Monoclinic Fr2Na3BrCl4 from first principles

This crystal was modelled from Fr2Na3Br5 (C2/m; itself a constructed crystal) by replacing 80% of the Br by Cl in an ordered pattern.

How was it computed?
The geometry is from r2SCAN (our DFT code, 500 eV cutoff) under symmetry constraints. Single-point runs followed with the hybrid HSE06 (our DFT code) and the hybrid DD-r2SCANH (VASP). Values from PBEsol (our DFT code) follow a separate relaxation.

Computing times, on virtual CPUs of a shared Intel Xeon server
Method | k-points | One run
r2SCAN (our DFT code) | 6×6×6 | 3.8 min on 2 CPUs
PBEsol (our DFT code) | 6×6×6 | 5 min on 1 CPU
HSE06 (our DFT code) | 3×3×3 | 95 s on 2 CPUs
DD-r2SCANH (VASP) | 3×3×3 | not given
One run is the wall time to compute the 10-atom cell from scratch, at fixed geometry with those k-points, plus any analysis of its bands, orbitals and charges, which differs between methods. One run of DD-r2SCANH (VASP) leaves out the run for its permittivity.

The formation energy's elemental references include the Br2 molecule. DD-r2SCANH is a dielectric-dependent global hybrid on r2SCAN, whose share of exact exchange is 1/ε∞. By the cell's electronic permittivity in r2SCAN, 1/ε∞ is 39.8%.

Where are the atoms?
The crystal is monoclinic (Cm). Its primitive cell in extended XYZ format, in Å:
10
Lattice="0 -4.5569 0 -7.7929 2.2784 -0.004 -1.5225 2.2784 -9.0437" pbc="T T T"
Na -1.517 -2.278 -8.977
Na -7.134 0 -3.455
Na -2.09 0 -5.684
Cl -4.636 0 -4.539
Cl -8.419 0 -6.185
Cl -3.206 0 -8.203
Cl -6.138 0 -0.818
Br -0.905 0 -2.885
Fr -3.697 -2.278 -2.044
Fr -5.7 2.278 -6.971

What does the calculation predict?
Property | Method and value
Band gap (eV) | r2SCAN gives 4.97, HSE06 gives 5.54, PBEsol gives 4.26, DD-r2SCANH gives 7.57
Formation energy (eV/atom) | r2SCAN gives −2.057, PBEsol gives −1.823
Volume per atom (Å³) | r2SCAN gives 32.11, PBEsol gives 31.22
Mean static permittivity | r2SCAN gives 6.2, PBEsol gives 6.6
Bulk modulus (GPa) | PBEsol gives 18
Harmonic-mean electron mass (m_e) | r2SCAN gives 0.374, PBEsol gives 0.352

In r2SCAN the gap is direct; the valence edge is mainly Cl p and Br p.

What is known of its stability?
At 0 K, r2SCAN finds no imaginary vibration at the zone centre.